Relaxed structures from a DFT study of an O vacancy near the interface of amorphous Al2O3 on amorphous InGaZnO4

They can include metastable forms and reference structures, such as a clean host or a free molecule. Learned potentials proposed many of the starting structures, and made any amorphous part.

A periodic cell (Al52Ga20In20O157Zn20, charge +2), relaxed in r2SCAN:
269
Lattice="11 0 0 0 11 0 0 0 25.6374" pbc="T T T"
Ga 8.336 3.815 0.163
Al 5.967 9.171 0.235
O 7.565 9.915 0.324
O 0.306 10.139 0.379
In 2.488 4.087 0.545
Zn 3.595 0.488 0.702
O 5.862 7.478 0.681
In 9.384 9.163 0.915
In 3.674 7.558 0.993
O 3.992 5.473 1.091
Ga 5.869 5.61 1.093
O 4.428 9.682 1.111
Zn 7.745 0.722 1.198
O 5.939 3.307 1.175
O 9.416 5.008 1.218
In 0.146 6.334 1.208
O 1.619 8.087 1.255
O 3.207 2.373 1.405
Zn 10.694 3.19 1.521
O 8.763 2.49 1.554
O 0.343 1.28 1.798
Zn 1.546 9.956 2
O 1.027 4.495 2.15
O 6.091 0.408 2.409
O 9.59 7.555 2.385
Ga 5.868 2.214 2.603
O 8.885 10.661 2.551
O 2.856 0.137 2.924
O 6.477 5.637 2.885
Zn 8.528 5.761 2.874
O 4.332 7.699 3.072
Ga 10.45 0.417 3.16
Ga 2.803 2.021 3.159
In 4.505 9.871 3.258
Zn 8.854 2.865 3.527
O 0.996 6.724 3.535
O 0.331 9.765 3.536
O 4.527 2.613 3.838
Ga 10.63 7.961 3.848
Ga 1.355 4.856 3.935
O 7.131 2.224 3.975
Zn 4.987 4.696 3.956
O 9.344 4.56 4.229
Zn 2.844 7.18 4.178
O 1.714 2.913 4.309
In 6.087 7.345 4.347
In 7.48 10.991 4.299
O 6.12 9.414 4.423
O 3.191 5.229 4.472
O 10.055 1.524 4.558
O 7.999 6.966 5.048
O 2.985 8.916 5.051
Zn 1.241 9.596 5.28
Ga 5.709 2.411 5.507
O 6.086 4.253 5.534
Zn 0.102 2.898 5.624
O 10.758 8.119 5.65
O 8.86 10.126 5.665
O 0.845 4.878 5.793
In 8.265 5.02 5.939
O 6.591 0.894 6.03
O 5.049 6.834 6.115
In 2.795 3.956 6.256
O 4.094 2.243 6.524
Zn 0.332 6.518 6.702
In 8.742 8.262 6.692
In 9.831 0.536 6.825
O 0.883 10.702 6.817
In 3.891 8.325 6.902
Zn 2.673 0.878 7.127
O 1.448 2.513 7.127
O 9.69 2.642 7.085
O 9.468 6.273 7.345
Zn 5.591 5.378 7.378
O 4.127 10.384 7.354
O 1.764 7.694 7.575
O 7.417 4.467 7.764
O 7.003 8.793 7.81
In 6.358 10.825 7.774
O 3.925 4.46 7.945
Ga 0.838 9.282 8.053
O 8.389 0.411 8.384
In 8.013 2.587 8.539
Ga 4.32 2.701 8.515
O 10.104 8.89 8.482
O 5.997 1.904 8.632
In 0.216 3.059 8.763
Zn 8.554 5.529 8.988
O 4.162 8.285 9.045
O 3.26 1.169 9.101
O 10.896 1.028 9.3
O 5.867 6.061 9.278
Ga 3.835 10.179 9.262
Zn 2.265 7.486 9.548
O 1.939 9.741 9.468
O 9.439 3.851 9.65
In 6.268 8.104 9.648
O 5.62 10.402 9.891
O 1.644 3.859 10.025
Zn 1.577 0.571 10.055
Ga 9.949 7.888 10.073
O 8.279 7.046 10.203
O 0.452 6.886 10.331
In 9.326 0.188 10.387
O 4.478 3.386 10.376
Ga 4.681 5.244 10.391
Zn 5.961 1.386 10.561
O 7.895 1.736 10.633
O 3.167 6.343 10.795
Ga 2.835 2.978 11.215
O 9.7 9.333 11.237
In 1.155 5.29 11.594
O 2.139 1.355 11.682
In 9.137 3.011 11.696
O 3.396 9.312 11.836
Zn 7.485 6.332 11.974
Ga 4.192 7.469 11.995
O 5.892 8.416 11.972
O 5.395 5.88 12.059
O 5.149 1.195 12.267
O 10.987 3.544 12.3
Zn 5.036 10.289 12.31
O 10.05 0.953 12.368
O 8.102 4.617 12.46
O 2.765 4.167 12.595
Ga 0.821 1.192 12.93
Ga 9.775 8.931 13.036
O 8.28 7.762 13.245
O 0.519 8.253 13.343
Ga 2.264 9.105 13.298
Zn 4.305 4.838 13.459
O 3.211 7.32 13.52
O 0.451 5.567 13.581
Ga 5.913 1.97 13.702
O 7.779 2.154 13.731
Ga 6.649 8.414 13.796
O 1.434 10.708 13.875
O 5.832 3.777 14.029
Al 0.003 3.933 14.088
Al 7.683 4.044 14.073
O 6.232 10.169 14.086
O 0.595 2.232 14.411
O 9.509 10.019 14.499
Al 0.612 6.95 14.557
In 9.319 1.148 14.793
O 9.359 3.744 14.865
O 7.393 5.564 15.043
O 3.001 9.194 15.131
Al 3.555 7.467 15.335
O 5.693 7.577 15.256
O 5.313 1.422 15.407
O 4.061 5.652 15.38
O 10.163 7.255 15.49
Al 1.807 10.389 15.629
O 1.889 6.716 15.706
Al 6.183 10.902 15.695
O 2.994 3.338 15.836
O 0.619 4.208 15.942
Al 5.765 5.681 15.856
Al 9.773 8.981 15.916
Al 8.634 6.484 15.957
Al 1.321 2.454 16.112
Al 2.357 5.001 16.09
O 7.84 0.315 16.226
O 2.141 0.92 16.338
O 8.166 8.243 16.313
Al 4.554 2.729 16.42
O 0.349 9.63 16.454
O 10.483 1.904 16.654
Al 9.784 3.622 16.697
O 5.705 4.08 16.812
O 5.505 9.713 16.817
Al 6.511 8.197 16.939
O 8.93 5.191 17.137
O 8.075 2.837 17.27
O 3.856 7.625 17.284
O 6.624 6.364 17.405
Al 7.284 4.364 17.605
Al 7.886 1.169 17.78
Al 4.131 9.27 17.829
O 2.641 10.085 17.784
O 4.221 1.85 17.912
O 2.284 5.22 17.877
O 1.516 2.573 18.08
Al 2.557 0.988 18.163
Al 0.895 9.529 18.177
Al 2.681 6.847 18.376
O 6.479 0.502 18.636
Al 10.846 1.817 18.619
O 10.354 3.651 18.568
O 1.26 7.838 18.682
O 6.829 8.481 18.712
O 9.268 0.888 18.845
O 10.195 9.105 18.847
O 0.81 0.217 18.852
Al 1.191 4.214 18.883
Al 7.254 6.776 19.142
O 7.516 4.691 19.346
Al 5.057 1.421 19.426
O 9.004 6.751 19.371
Al 9.427 4.97 19.492
Al 10.654 7.468 19.56
O 4.562 9.266 19.601
O 0.229 5.643 19.74
Al 6.393 9.906 19.788
Al 9.454 10.397 19.763
O 3.293 0.81 19.925
O 3.561 6.669 19.902
O 5.988 2.73 20.353
O 2.17 4.035 20.391
O 6.034 6.352 20.355
O 0.484 1.991 20.454
O 7.964 10.2 20.589
Al 0.981 0.262 20.715
Al 6.185 4.58 20.736
Al 4.901 7.709 20.729
O 5.556 0.228 20.844
O 1.963 9.728 20.841
Al 3.049 5.422 21.035
Al 3.709 10.335 20.966
O 9.503 4.694 21.236
O 10.401 10.566 21.188
O 10.915 7.634 21.355
O 6.243 8.709 21.455
Al 6.661 1.509 21.567
Al 1.431 2.916 21.578
O 4.491 4.54 21.592
Al 0.124 5.65 21.712
Al 1.721 8.183 21.788
O 3.66 8.355 21.944
O 1.891 6.351 21.968
O 8.241 2.174 22.192
Al 7.618 9.494 22.196
O 6.972 4.609 22.419
Al 8.616 3.914 22.489
O 1.056 0.583 22.553
O 0.614 4.038 22.586
O 2.8 2.476 22.691
Al 4.382 3.185 22.708
O 3.785 10.864 22.741
O 5.534 1.889 22.867
Al 10.639 10.448 22.921
O 7.172 0.044 23.046
O 9.107 9.062 23.052
O 10.382 6.033 23.336
Al 2.516 0.857 23.396
Al 10.26 7.747 23.356
O 0.733 8.95 23.353
O 5.128 6.665 23.547
Al 5.358 0.126 23.596
Al 4.289 8.154 23.598
Al 8.382 1.26 23.736
Al 6.003 5.254 23.8
O 9.284 3.809 24.142
O 9.951 0.566 24.22
Al 0.029 4.4 24.209
O 5.434 9.401 24.194
O 4.868 3.871 24.281
O 2.893 8.219 24.695
O 7.468 2.092 25.005
O 2.102 0.625 25.055
O 5.013 0.982 25.132
Al 5.739 2.57 25.196
O 1.173 5.378 25.231
Al 1.193 8.681 25.161
O 0.479 2.854 25.311
O 6.991 5.096 25.296
O 10.487 7.819 25.259
Al 0.418 1.01 25.578

A periodic cell (Al52Ga20In20O157Zn20, charge +1, net moment 1 μB), relaxed in r2SCAN:
269
Lattice="11 0 0 0 11 0 0 0 25.6374" pbc="T T T"
O 0.24 9.897 0.13
In 2.505 3.911 0.594
Zn 3.617 0.527 0.752
Ga 8.196 3.437 0.795
O 5.633 7.25 0.759
In 9.399 8.945 0.851
Zn 6.886 10.844 0.95
In 10.848 6.067 1.016
O 8.813 5.129 1.098
Ga 5.653 5.37 1.062
O 1.329 7.716 1.117
In 3.471 7.508 1.174
O 6.173 3.271 1.273
O 3.806 5.375 1.292
O 0.431 0.854 1.715
O 3.148 2.174 1.737
O 3.27 9.802 1.654
Zn 0.104 2.804 1.807
Zn 1.376 9.729 1.833
O 9.229 2.404 1.883
O 0.898 4.512 2.104
O 8.603 10.489 2.234
O 5.687 0.24 2.447
O 9.616 7.423 2.377
Ga 5.739 2.087 2.612
Ga 10.145 0.276 2.93
O 6.332 5.571 2.858
Zn 8.376 5.79 2.977
O 4.205 7.665 3.154
O 0.216 9.697 3.412
Ga 2.796 2.001 3.531
In 4.121 9.844 3.611
O 1.023 6.688 3.693
O 7.125 2.036 3.83
Zn 8.855 2.81 3.769
O 4.559 2.677 3.927
Ga 10.66 7.912 3.874
Zn 4.951 4.698 3.995
Ga 1.255 4.854 3.96
O 1.359 2.947 4.139
In 7.266 10.891 4.212
O 2.801 0.37 4.323
O 9.351 4.566 4.252
In 5.979 7.313 4.317
Zn 2.816 7.058 4.371
O 10.013 1.307 4.451
O 5.906 9.37 4.543
O 3.134 5.095 4.566
O 7.898 6.887 4.964
Zn 1.385 10.114 4.998
O 2.822 8.817 5.154
Ga 5.687 2.451 5.548
O 6.169 4.249 5.52
O 8.684 10.021 5.461
Zn 0.145 2.912 5.684
O 10.597 8.095 5.68
O 0.833 4.896 5.907
O 6.531 0.908 5.982
In 8.28 5.002 5.974
O 4.945 6.784 6.116
In 9.724 0.498 6.466
In 2.776 4.156 6.502
O 4.115 2.407 6.614
In 8.635 8.223 6.586
Zn 0.258 6.555 6.708
O 0.763 10.737 6.731
In 3.827 8.305 6.946
Zn 2.752 0.921 7.005
O 9.702 2.609 6.975
O 1.506 2.529 7.14
O 4.117 10.398 7.31
Zn 5.65 5.408 7.377
O 9.381 6.309 7.385
O 1.7 7.683 7.609
In 6.315 10.816 7.7
O 7.409 4.425 7.793
O 6.994 8.804 7.79
Ga 0.785 9.305 7.915
O 8.399 0.409 8.132
O 4.008 4.544 8.136
In 8.07 2.546 8.491
O 6.05 1.877 8.649
Ga 4.379 2.697 8.583
O 10.073 9.036 8.599
In 0.239 3.037 8.769
Zn 8.515 5.512 9.024
O 3.287 1.167 9.094
O 4.161 8.327 9.056
Ga 3.834 10.227 9.228
O 5.93 6.116 9.261
O 1.917 9.762 9.362
O 10.898 1.137 9.561
O 9.44 3.812 9.615
Zn 2.225 7.606 9.58
In 6.287 8.147 9.65
O 5.646 10.4 9.857
O 1.718 3.854 9.977
In 9.314 10.915 9.975
Zn 1.608 0.541 10.079
Ga 9.966 7.883 10.104
O 8.299 7.055 10.229
Ga 4.651 5.266 10.262
O 0.467 6.904 10.346
O 4.544 3.39 10.413
Zn 6.092 1.314 10.562
O 8.046 1.522 10.576
O 3.177 6.388 10.754
Ga 2.881 2.972 11.205
O 9.739 9.353 11.274
In 1.212 5.301 11.532
O 2.197 1.35 11.693
In 9.225 2.856 11.662
O 3.405 9.347 11.8
Zn 7.507 6.25 11.93
Ga 4.222 7.489 11.948
O 5.422 5.912 11.98
O 5.906 8.467 11.962
O 5.202 1.223 12.247
O 0.014 3.62 12.217
Zn 5.047 10.32 12.291
O 8.146 4.525 12.386
O 2.822 4.205 12.548
O 10.117 1.069 12.746
Ga 0.942 1.239 13.009
Ga 9.81 8.926 13.056
O 8.324 7.719 13.243
Ga 2.325 9.141 13.297
Zn 4.363 4.879 13.377
O 0.583 8.296 13.35
O 3.279 7.371 13.506
O 0.589 5.604 13.563
Ga 5.915 2.046 13.68
Ga 6.707 8.44 13.732
O 7.764 2.173 13.767
O 1.535 10.738 13.921
O 5.878 3.858 14.032
Al 0.132 3.966 13.995
Al 7.784 4.025 14.031
O 6.283 10.186 14.062
O 1.03 2.468 14.328
Al 0.71 6.982 14.541
O 9.527 9.963 14.538
In 9.328 1.108 14.743
O 9.499 3.747 14.787
O 7.518 5.519 15.075
O 3.134 9.236 15.137
O 5.796 7.591 15.234
Al 3.641 7.506 15.315
O 5.347 1.457 15.388
O 4.133 5.709 15.358
O 10.267 7.267 15.494
Al 1.943 10.43 15.647
Al 6.23 10.941 15.649
O 1.975 6.787 15.716
Al 5.843 5.686 15.783
O 3.112 3.421 15.867
Al 8.739 6.51 15.945
Al 9.879 8.982 15.95
O 0.712 4.276 15.984
Al 1.478 2.52 16.06
Al 2.446 5.067 16.08
O 7.875 0.336 16.212
O 2.284 0.977 16.329
Al 4.647 2.777 16.41
O 8.27 8.243 16.36
O 0.472 9.652 16.428
O 10.637 1.907 16.537
Al 9.96 3.642 16.598
O 5.798 4.114 16.777
O 5.585 9.76 16.801
Al 6.58 8.226 16.889
O 9.091 5.22 17.131
O 8.201 2.873 17.16
O 3.96 7.659 17.326
O 6.72 6.388 17.369
Al 7.409 4.406 17.458
Al 7.957 1.232 17.731
Al 4.218 9.317 17.817
O 2.735 10.137 17.766
O 4.324 1.941 17.924
O 2.417 5.269 17.869
Al 2.67 1.049 18.143
O 1.638 2.6 18.081
Al 0.989 9.568 18.142
Al 2.778 6.88 18.41
Al 10.95 1.833 18.548
O 10.493 3.642 18.465
O 6.544 0.636 18.641
O 1.364 7.903 18.708
O 6.82 8.531 18.696
O 10.241 9.128 18.731
O 0.889 0.229 18.842
O 9.362 0.914 18.753
Al 1.322 4.253 18.835
Al 7.302 6.843 19.077
O 7.628 4.671 19.207
Al 9.528 4.974 19.277
O 9.044 6.768 19.317
Al 5.134 1.583 19.46
Al 10.694 7.503 19.466
O 0.305 5.689 19.618
O 4.608 9.373 19.618
Al 6.431 10.039 19.738
Al 9.514 10.425 19.681
O 3.338 0.924 19.904
O 3.619 6.671 19.968
O 6.085 6.347 20.313
O 0.559 2.007 20.422
O 2.323 4.146 20.411
O 5.885 2.922 20.508
O 8.013 10.248 20.501
Al 6.523 4.598 20.591
Al 1.032 0.272 20.71
Al 4.952 7.782 20.69
O 5.585 0.417 20.848
O 2.115 9.785 20.885
Al 3.823 10.532 20.935
O 9.64 4.497 20.971
O 10.457 10.549 21.114
Al 3.066 5.548 21.225
O 10.886 7.693 21.239
O 6.246 8.805 21.434
Al 1.489 2.985 21.475
Al 0.065 5.63 21.574
Al 1.679 8.226 21.753
Al 6.582 1.674 21.858
O 1.751 6.399 21.984
O 3.677 8.158 21.995
Al 7.603 9.683 22.126
O 8.174 2.381 22.254
O 7.125 4.879 22.266
O 4.36 4.91 22.419
O 2.771 2.377 22.535
O 0.685 4.08 22.549
Al 8.833 4.337 22.499
O 1.061 0.489 22.556
O 3.92 10.909 22.774
O 9.798 6.001 22.888
Al 10.586 10.43 22.884
O 6.965 0.116 23
O 9.081 9.161 22.952
Al 10.106 7.706 23.133
O 5.543 2.285 23.206
Al 4.088 3.285 23.152
O 0.686 8.846 23.263
Al 2.521 0.8 23.363
Al 5.893 5.467 23.384
Al 4.169 8.232 23.644
O 5.681 7.153 23.735
Al 5.394 0.062 23.839
Al 8.797 1.916 23.85
O 9.496 3.591 24.014
O 10.018 0.64 24.169
Al 0.221 3.92 24.242
O 5.177 9.422 24.48
O 2.826 8.003 24.716
O 3.97 3.225 24.879
O 6.154 4.653 24.909
O 2.203 0.477 25.015
O 10.34 7.579 25.01
Al 1.065 8.375 25.049
O 7.612 2.203 25.138
Al 5.789 2.719 25.121
O 1.044 5.162 25.143
Al 6.278 8.201 25.134
O 5.371 0.889 25.423
O 0.647 2.583 25.351
Al 0.474 0.754 25.501
O 7.561 9.255 25.628

A periodic cell (Al52Ga20In20O157Zn20, charge +2), relaxed in r2SCAN:
269
Lattice="11 0 0 0 11 0 0 0 25.6374" pbc="T T T"
O 7.557 9.249 0.014
O 0.234 9.889 0.148
In 2.506 3.909 0.59
Zn 3.606 0.527 0.74
Ga 8.199 3.442 0.772
O 5.638 7.245 0.766
In 9.398 8.941 0.855
Zn 6.869 10.844 0.93
In 10.85 6.064 1.019
O 8.815 5.13 1.108
Ga 5.651 5.365 1.063
O 1.334 7.71 1.124
In 3.477 7.503 1.166
O 6.174 3.272 1.278
O 3.804 5.369 1.303
O 0.431 0.854 1.718
O 3.137 2.171 1.73
O 3.279 9.8 1.653
Zn 0.089 2.803 1.761
Zn 1.387 9.725 1.83
O 9.219 2.406 1.873
O 0.887 4.497 2.118
O 8.616 10.482 2.257
O 9.617 7.421 2.386
O 5.709 0.237 2.455
Ga 5.763 2.082 2.613
Ga 10.162 0.269 2.938
O 6.332 5.569 2.866
Zn 8.377 5.78 2.98
O 4.21 7.661 3.15
O 0.231 9.69 3.415
Ga 2.803 1.991 3.521
In 4.136 9.836 3.601
O 1.026 6.678 3.698
O 7.139 2.027 3.839
Zn 8.866 2.804 3.756
O 4.569 2.663 3.92
Ga 10.67 7.907 3.872
Zn 4.952 4.683 3.991
Ga 1.264 4.844 3.961
O 1.402 2.947 4.184
In 7.278 10.882 4.204
O 2.809 0.354 4.298
O 9.338 4.558 4.264
In 5.978 7.303 4.312
Zn 2.819 7.053 4.362
O 10.025 1.304 4.457
O 5.92 9.36 4.531
O 3.142 5.095 4.566
O 7.89 6.881 4.97
Zn 1.404 10.113 4.994
O 2.832 8.809 5.149
Ga 5.685 2.433 5.547
O 6.165 4.232 5.521
O 8.687 10.019 5.47
Zn 0.141 2.9 5.687
O 10.589 8.08 5.675
O 0.833 4.887 5.908
O 6.532 0.891 5.978
In 8.264 4.996 5.977
O 4.951 6.781 6.114
In 9.725 0.492 6.477
In 2.77 4.12 6.478
O 4.109 2.379 6.603
In 8.64 8.217 6.592
Zn 0.255 6.545 6.702
O 0.761 10.723 6.72
In 3.827 8.295 6.942
Zn 2.747 0.909 7.027
O 9.694 2.597 6.972
O 1.497 2.512 7.148
O 4.113 10.386 7.303
Zn 5.636 5.397 7.383
O 9.377 6.295 7.379
O 1.699 7.676 7.597
In 6.319 10.803 7.696
O 7.405 4.419 7.794
O 6.994 8.787 7.785
Ga 0.784 9.296 7.911
O 8.401 0.397 8.139
O 3.994 4.526 8.102
In 8.066 2.538 8.495
O 6.049 1.872 8.643
Ga 4.378 2.694 8.579
O 10.07 9.019 8.576
In 0.238 3.023 8.781
Zn 8.515 5.501 9.027
O 4.16 8.316 9.047
O 3.294 1.152 9.094
Ga 3.839 10.213 9.224
O 5.914 6.105 9.261
O 1.919 9.749 9.352
O 10.916 1.097 9.508
O 9.439 3.797 9.61
Zn 2.222 7.592 9.572
In 6.28 8.135 9.65
O 5.663 10.385 9.823
O 1.712 3.853 9.973
In 9.32 10.927 9.993
Zn 1.617 0.522 10.088
Ga 9.96 7.879 10.092
O 8.292 7.052 10.215
Ga 4.657 5.264 10.296
O 0.457 6.892 10.323
O 4.535 3.391 10.401
Zn 6.088 1.29 10.555
O 8.043 1.521 10.569
O 3.173 6.39 10.752
Ga 2.876 2.972 11.205
O 9.73 9.348 11.257
In 1.202 5.299 11.532
O 2.188 1.352 11.688
In 9.205 2.852 11.685
O 3.398 9.355 11.796
Zn 7.508 6.264 11.941
Ga 4.215 7.495 11.949
O 5.899 8.47 11.948
O 5.417 5.917 11.989
O 5.197 1.219 12.234
O 0.003 3.616 12.212
Zn 5.024 10.321 12.336
O 8.137 4.533 12.376
O 2.822 4.212 12.537
O 10.111 1.054 12.723
Ga 0.933 1.234 13.008
Ga 9.805 8.933 13.049
O 8.314 7.732 13.222
O 0.573 8.293 13.333
Ga 2.314 9.14 13.297
Zn 4.349 4.884 13.399
O 3.269 7.374 13.502
O 0.576 5.604 13.552
Ga 5.911 2.045 13.669
O 7.765 2.175 13.733
Ga 6.698 8.44 13.732
O 1.524 10.736 13.919
O 5.874 3.854 14.016
Al 0.121 3.967 13.996
Al 7.77 4.034 14.024
O 6.262 10.185 14.057
O 1.018 2.465 14.321
Al 0.697 6.982 14.533
O 9.518 9.968 14.529
In 9.32 1.112 14.74
O 9.484 3.741 14.779
O 7.506 5.533 15.056
O 3.127 9.237 15.13
O 5.787 7.599 15.229
Al 3.63 7.508 15.316
O 5.339 1.46 15.374
O 4.128 5.712 15.353
O 10.251 7.269 15.479
Al 6.214 10.943 15.648
O 1.964 6.785 15.705
Al 1.937 10.428 15.651
Al 5.838 5.697 15.789
O 3.102 3.424 15.859
Al 8.726 6.511 15.945
Al 9.869 8.984 15.944
O 0.699 4.275 15.971
Al 1.468 2.519 16.055
Al 2.432 5.067 16.079
O 7.862 0.338 16.201
O 2.278 0.979 16.323
Al 4.638 2.78 16.405
O 8.261 8.248 16.353
O 0.462 9.649 16.424
O 10.626 1.905 16.528
Al 9.947 3.64 16.595
O 5.794 4.116 16.767
O 5.573 9.761 16.8
Al 6.574 8.233 16.891
O 9.075 5.215 17.12
O 8.192 2.867 17.156
O 3.947 7.657 17.323
O 6.714 6.393 17.364
Al 7.401 4.398 17.46
Al 7.948 1.226 17.728
Al 4.207 9.314 17.817
O 2.724 10.135 17.755
O 4.318 1.943 17.919
O 2.402 5.269 17.867
Al 2.663 1.049 18.139
O 1.627 2.599 18.077
Al 0.978 9.564 18.14
Al 2.77 6.877 18.413
Al 10.941 1.829 18.547
O 10.482 3.641 18.463
O 6.536 0.633 18.64
O 9.354 0.908 18.749
O 1.357 7.901 18.714
O 6.813 8.531 18.696
O 10.233 9.122 18.732
O 0.881 0.224 18.842
Al 1.314 4.25 18.838
Al 7.296 6.843 19.076
O 7.621 4.666 19.207
Al 9.52 4.968 19.284
O 9.038 6.762 19.315
Al 5.126 1.582 19.458
Al 10.687 7.499 19.47
O 0.298 5.682 19.625
O 4.599 9.369 19.618
Al 6.423 10.039 19.737
Al 9.503 10.419 19.679
O 3.336 0.921 19.898
O 3.613 6.665 19.97
O 6.081 6.345 20.314
O 0.55 2.002 20.422
O 2.317 4.14 20.414
O 5.879 2.919 20.514
O 8.004 10.243 20.503
Al 6.518 4.597 20.594
Al 1.019 0.266 20.709
Al 4.944 7.777 20.691
O 5.578 0.415 20.851
O 2.107 9.783 20.891
Al 3.816 10.529 20.932
O 9.629 4.496 20.979
O 10.445 10.54 21.114
Al 3.06 5.543 21.228
O 10.876 7.686 21.248
O 6.233 8.803 21.443
Al 1.482 2.977 21.475
Al 0.059 5.623 21.578
Al 1.674 8.219 21.754
Al 6.579 1.672 21.854
O 1.744 6.391 21.99
O 3.668 8.15 21.997
Al 7.596 9.678 22.126
O 8.168 2.382 22.261
O 7.117 4.875 22.272
O 4.354 4.903 22.426
O 2.762 2.367 22.539
Al 8.824 4.328 22.507
O 1.045 0.484 22.56
O 0.675 4.069 22.553
O 3.913 10.897 22.777
O 9.8 5.989 22.907
Al 10.575 10.421 22.882
O 6.97 0.116 23.004
O 9.072 9.152 22.96
Al 4.083 3.274 23.148
Al 10.101 7.698 23.131
O 5.535 2.266 23.212
O 0.679 8.839 23.272
Al 2.51 0.787 23.358
Al 5.885 5.464 23.387
Al 4.17 8.241 23.642
O 5.674 7.15 23.745
Al 5.392 0.069 23.832
Al 8.785 1.901 23.852
O 9.482 3.582 24.035
O 10.009 0.627 24.18
Al 0.21 3.916 24.242
O 5.184 9.426 24.483
O 2.83 8.008 24.725
O 3.97 3.225 24.88
O 6.159 4.651 24.917
O 2.191 0.465 25.013
O 10.335 7.574 25.026
O 7.602 2.188 25.145
Al 5.783 2.715 25.123
Al 6.276 8.198 25.135
Al 1.064 8.37 25.052
O 1.04 5.151 25.154
O 5.366 0.884 25.431
O 0.641 2.577 25.352
Al 0.464 0.745 25.497
